Relaxed point defects in Be2Sn2AsP3 (C2)

Each is one defect in a periodic cell, named by the atoms that it adds and removes. Nearby atoms may have rearranged, and its site needn't be the most stable one. Unless it was free, the lattice is the bulk crystal's, which may come from another functional.

Ga in place of one P atom (As6Be12GaP17Sn12, charge -2), relaxed in r2SCAN:
48
Lattice="-3.7051 8.1886 -4.8901 3.7051 8.1886 4.8901 4.8297 0 -9.7909" pbc="T T T"
Be 1.692 8.097 -12.902
Ga 2.611 9.581 -11.505
P 2.478 4.15 -11.246
As 4.823 6.534 -9.732
Sn 2.931 8.331 -9.259
Sn 3.011 2.834 -9.143
Sn 2.927 13.663 -9.135
P 1.046 6.871 -8.275
Be 5.468 5.43 -7.872
Be -0.673 8.185 -7.887
Be 5.441 10.92 -7.874
P 3.601 15.309 -7.355
P 3.596 4.436 -7.301
P 3.617 9.854 -7.319
Be 1.762 5.467 -6.783
Be 1.776 10.931 -6.781
P 0.09 4.109 -6.354
P 0.067 9.593 -6.351
P 6.184 6.834 -6.341
Sn 4.368 2.725 -5.551
Sn 4.269 8.268 -5.516
Sn 4.272 13.756 -5.489
As 2.411 1.097 -4.88
As 2.403 6.563 -4.881
As 2.421 12.03 -4.886
Sn 0.565 2.774 -4.26
Sn 0.557 13.752 -4.286
Sn 0.559 8.281 -4.249
P 4.68 4.115 -3.418
P -1.364 6.881 -3.413
P 4.807 9.596 -3.43
P -1.322 12.314 -3.399
Be 3.033 5.472 -2.975
Be 3.122 10.91 -3.018
P 1.299 9.899 -2.471
P 1.186 4.413 -2.43
P 1.199 15.331 -2.42
Be -0.641 5.479 -1.858
Be 5.49 8.204 -1.881
Be -0.473 10.991 -1.929
P 3.77 6.901 -1.486
Sn 1.85 2.801 -0.598
Sn 1.811 8.258 -0.627
Sn 1.88 13.709 -0.593
As -0.026 1.087 -0.052
As 0.009 12.013 0.006
P 2.31 9.59 1.464
Be 3.038 8.181 2.969

Ga in place of one P atom (As6Be12GaP17Sn12), loosely relaxed in r2SCAN:
48
Lattice="-3.7051 8.1886 -4.8901 3.7051 8.1886 4.8901 4.8297 0 -9.7909" pbc="T T T"
Be 1.766 8.182 -12.792
P 2.502 9.539 -11.246
As 4.827 1.099 -9.777
As 4.821 11.978 -9.798
Sn 2.99 8.247 -9.169
Sn 2.953 2.835 -9.103
Sn 2.975 13.682 -9.14
P 1.003 6.904 -8.38
P 1.071 12.263 -8.291
Be 5.737 5.688 -7.942
Be -0.691 8.231 -7.903
Be 5.466 10.897 -7.914
Ga 3.637 4.676 -7.342
P 3.624 9.844 -7.343
P 3.627 15.314 -7.343
Be 1.785 10.9 -6.768
Be 1.494 5.683 -6.734
P 0.091 4.1 -6.379
P 6.182 12.263 -6.394
P 6.258 6.912 -6.307
P 0.066 9.58 -6.347
Sn 4.284 2.828 -5.574
Sn 4.268 8.25 -5.519
Sn 4.278 13.682 -5.549
As 2.425 1.087 -4.901
As 2.416 6.51 -4.912
As 2.43 11.983 -4.885
Sn 0.596 2.786 -4.275
Sn 0.561 8.259 -4.258
Sn 0.578 13.697 -4.271
P -1.35 6.83 -3.426
P 4.744 9.537 -3.435
Be 3.077 5.412 -3.001
Be 3.07 10.896 -3.01
P 1.212 4.403 -2.447
P 1.209 9.885 -2.45
P 1.212 15.317 -2.446
Be -0.653 5.416 -1.89
Be 5.485 8.177 -1.892
Be -0.655 10.896 -1.886
P 3.773 6.831 -1.469
Sn 1.834 2.794 -0.614
Sn 1.859 8.258 -0.641
Sn 1.838 13.695 -0.624
As 0.016 6.522 0.01
P 2.327 4.107 1.491
P 2.355 9.58 1.451
Be 3.114 8.24 3.016

Ga in place of one P atom (As6Be12GaP17Sn12, charge +2, atomic moments summing to 1.2 μB), relaxed in r2SCAN:
48
Lattice="-3.7051 8.1886 -4.8901 3.7051 8.1886 4.8901 4.8297 0 -9.7909" pbc="T T T"
Be 1.758 8.171 -12.784
P 2.516 9.549 -11.277
As 4.836 1.078 -9.774
As 4.815 6.517 -9.787
As 4.824 11.976 -9.79
Sn 2.937 2.757 -9.18
Sn 2.99 8.27 -9.16
Sn 2.989 13.685 -9.141
P 1.031 6.885 -8.382
P 1.061 12.294 -8.31
Be 5.799 5.677 -7.994
Be -0.68 8.22 -7.882
Be 5.474 10.892 -7.907
Ga 3.626 4.705 -7.344
P 3.622 9.871 -7.344
P 3.622 15.314 -7.344
Be 1.77 10.892 -6.781
Be 1.444 5.676 -6.694
P 0.067 9.574 -6.357
P 6.183 12.294 -6.378
P 6.215 6.886 -6.306
Sn 4.306 2.756 -5.507
Sn 4.255 8.27 -5.527
Sn 4.255 13.685 -5.548
As 2.408 1.077 -4.913
As 2.43 6.516 -4.902
As 2.419 11.977 -4.898
Sn 0.578 2.792 -4.26
Sn 0.54 8.256 -4.27
Sn 0.593 13.708 -4.278
P -1.354 6.833 -3.426
P 4.728 9.55 -3.41
P -1.35 12.283 -3.424
Be 3.069 5.425 -2.995
Be 3.049 10.903 -3.009
P 1.207 4.405 -2.449
P 1.207 9.858 -2.449
P 1.208 15.318 -2.448
Be -0.654 5.426 -1.902
Be 5.486 8.171 -1.904
Be -0.635 10.903 -1.888
P 3.768 6.833 -1.471
P 3.763 12.282 -1.472
Sn 1.836 2.793 -0.636
Sn 1.875 8.257 -0.628
Sn 1.821 13.708 -0.619
P 2.348 9.574 1.461
Be 3.095 8.221 2.985

Ga in place of one P atom (As6Be12GaP17Sn12, charge +4), relaxed in r2SCAN:
48
Lattice="-3.7051 8.1886 -4.8901 3.7051 8.1886 4.8901 4.8297 0 -9.7909" pbc="T T T"
Be 1.626 7.817 -13.132
Ga 2.658 9.624 -11.67
As 4.8 6.55 -9.823
As 4.854 1.165 -9.733
As 4.807 12.009 -9.745
Sn 2.926 13.713 -9.173
Sn 2.942 2.818 -9.129
Sn 2.961 8.181 -9.022
P 1.002 6.81 -8.308
Be -0.655 8.187 -7.864
Be 5.483 10.897 -7.887
Be 5.454 5.521 -7.827
P 3.635 4.404 -7.312
P 3.61 9.903 -7.347
P 3.587 15.298 -7.301
Be 1.766 10.931 -6.765
Be 1.777 5.474 -6.724
P 0.078 9.586 -6.373
P 6.184 12.28 -6.355
P 0.07 4.126 -6.34
P 6.194 6.903 -6.33
Sn 4.26 8.281 -5.496
Sn 4.266 13.67 -5.514
Sn 4.173 2.81 -5.434
As 2.392 1.033 -4.865
As 2.428 6.557 -4.885
As 2.399 11.987 -4.879
Sn 0.56 2.817 -4.254
Sn 0.586 8.271 -4.312
Sn 0.611 13.751 -4.286
P 4.732 4.121 -3.401
P -1.3 6.848 -3.384
P 4.745 9.601 -3.403
Be 3.008 5.503 -2.99
Be 3.083 10.97 -3.001
P 1.205 4.417 -2.436
P 1.215 9.836 -2.447
P 1.193 15.33 -2.43
Be -0.311 11.259 -2.003
Be -0.67 5.421 -1.855
Be 5.449 8.214 -1.889
P 3.767 6.855 -1.474
Sn 1.896 2.821 -0.648
Sn 1.862 8.256 -0.588
Sn 1.845 13.723 -0.628
P 2.306 4.183 1.446
P 2.35 9.576 1.488
Be 3.072 8.181 2.987

Ga in place of one P atom (As6Be12GaP17Sn12, charge -1, atomic moments summing to 0.6 μB), loosely relaxed in r2SCAN:
48
Lattice="-3.7051 8.1886 -4.8901 3.7051 8.1886 4.8901 4.8297 0 -9.7909" pbc="T T T"
Be 1.734 8.071 -12.989
Ga 2.584 9.594 -11.45
P 2.483 4.132 -11.251
As 4.804 11.985 -9.793
As 4.826 6.528 -9.741
Sn 2.944 8.297 -9.21
Sn 3.004 2.832 -9.138
Sn 2.941 13.696 -9.143
P 1.045 6.86 -8.281
Be 5.463 5.438 -7.873
Be -0.657 8.186 -7.896
Be 5.443 10.906 -7.879
P 3.591 4.448 -7.306
P 3.619 9.854 -7.316
P 3.641 15.333 -7.341
Be 1.759 5.472 -6.784
Be 1.783 10.933 -6.786
P 0.08 4.106 -6.361
P 0.074 9.593 -6.368
P 6.189 6.846 -6.35
Sn 4.334 2.787 -5.52
Sn 4.272 8.266 -5.512
Sn 4.284 13.741 -5.491
As 2.418 1.107 -4.881
As 2.414 6.557 -4.885
As 2.428 12.02 -4.894
Sn 0.565 2.784 -4.264
Sn 0.561 8.267 -4.283
Sn 0.572 13.744 -4.297
P 4.705 4.145 -3.399
P -1.353 6.84 -3.444
P 4.807 9.587 -3.427
P -1.335 12.324 -3.427
Be 3.037 5.484 -2.974
Be 3.124 10.906 -3.022
P 1.294 9.872 -2.487
P 1.194 4.42 -2.439
P 1.199 15.328 -2.441
Be -0.424 11.03 -2.002
Be -0.641 5.463 -1.862
Be 5.508 8.207 -1.878
P 3.778 6.902 -1.48
Sn 1.863 2.803 -0.626
Sn 1.817 8.252 -0.616
Sn 1.856 13.686 -0.636
As -0.019 1.103 -0.067
P 2.319 9.595 1.459
Be 3.043 8.181 2.957

Ga in place of one P atom (As6Be12GaP17Sn12, charge +1, atomic moments summing to 0.6 μB), loosely relaxed in r2SCAN:
48
Lattice="-3.7051 8.1886 -4.8901 3.7051 8.1886 4.8901 4.8297 0 -9.7909" pbc="T T T"
Be 1.754 8.197 -12.782
P 2.5 9.559 -11.249
As 4.816 1.102 -9.772
As 4.81 6.501 -9.77
Sn 2.932 2.845 -9.188
Sn 2.984 8.26 -9.159
Sn 2.982 13.686 -9.132
P 1.016 6.885 -8.381
P 1.083 12.286 -8.251
Be 5.774 5.664 -7.969
Be -0.678 8.229 -7.902
Be 5.46 10.898 -7.932
Ga 3.625 4.567 -7.342
P 3.624 9.859 -7.343
P 3.623 15.323 -7.343
Be 1.787 10.897 -6.754
Be 1.469 5.661 -6.723
P 0.069 9.576 -6.352
P 6.164 12.284 -6.432
P 6.227 6.884 -6.307
Sn 4.262 13.685 -5.554
Sn 4.32 2.833 -5.483
Sn 4.259 8.257 -5.527
As 2.424 1.1 -4.913
As 2.436 6.495 -4.922
As 2.426 11.981 -4.875
Sn 0.583 2.789 -4.264
Sn 0.556 8.243 -4.275
Sn 0.587 13.71 -4.277
P -1.354 6.842 -3.424
P 4.748 9.562 -3.441
P -1.356 12.282 -3.42
Be 3.072 5.419 -2.998
Be 3.06 10.893 -3.005
P 1.208 4.403 -2.448
P 1.208 9.85 -2.448
P 1.208 15.325 -2.448
Be -0.656 5.418 -1.898
Be 5.491 8.198 -1.906
Be -0.644 10.894 -1.892
P 3.77 6.843 -1.471
P 3.771 12.28 -1.476
Sn 1.831 2.79 -0.632
Sn 1.861 8.244 -0.621
Sn 1.829 13.709 -0.618
As -0.011 11.982 -0.021
P 2.346 9.575 1.458
Be 3.093 8.228 3.007

Ga in place of one P atom (As6Be12GaP17Sn12, charge +3, atomic moments summing to 0.6 μB), loosely relaxed in r2SCAN:
48
Lattice="-3.7051 8.1886 -4.8901 3.7051 8.1886 4.8901 4.8297 0 -9.7909" pbc="T T T"
Be 1.641 7.914 -13.112
Ga 2.616 9.628 -11.403
As 4.798 11.999 -9.75
Sn 2.934 13.72 -9.167
Sn 2.947 2.819 -9.142
Sn 2.994 8.186 -9.094
P 1.023 6.825 -8.307
Be -0.639 8.195 -7.879
Be 5.472 10.897 -7.883
Be 5.465 5.488 -7.838
P 3.598 4.432 -7.331
P 3.619 9.87 -7.343
P 3.607 15.316 -7.301
Be 1.775 10.921 -6.783
Be 1.748 5.494 -6.746
P 0.074 9.588 -6.371
P 6.182 12.292 -6.363
P 0.066 4.128 -6.34
P 6.192 6.886 -6.336
Sn 4.168 2.847 -5.492
Sn 4.257 8.273 -5.501
Sn 4.268 13.684 -5.504
As 2.404 1.05 -4.875
As 2.42 6.553 -4.887
As 2.407 11.984 -4.89
Sn 0.56 2.811 -4.257
Sn 0.582 8.272 -4.304
Sn 0.605 13.737 -4.288
P 4.735 4.117 -3.415
P -1.317 6.867 -3.378
P 4.752 9.592 -3.41
Be 3.016 5.5 -2.992
Be 3.083 10.961 -2.999
P 1.206 4.414 -2.44
P 1.222 9.828 -2.442
P 1.197 15.332 -2.441
Be -0.326 11.217 -2.009
Be 5.459 8.213 -1.884
Be -0.664 5.438 -1.849
P 3.775 6.856 -1.475
Sn 1.878 2.811 -0.639
Sn 1.849 8.236 -0.59
Sn 1.839 13.728 -0.624
As -0.002 1.146 -0.004
As 0.009 6.498 0.012
P 2.326 4.159 1.455
P 2.343 9.577 1.471
Be 3.061 8.19 2.976
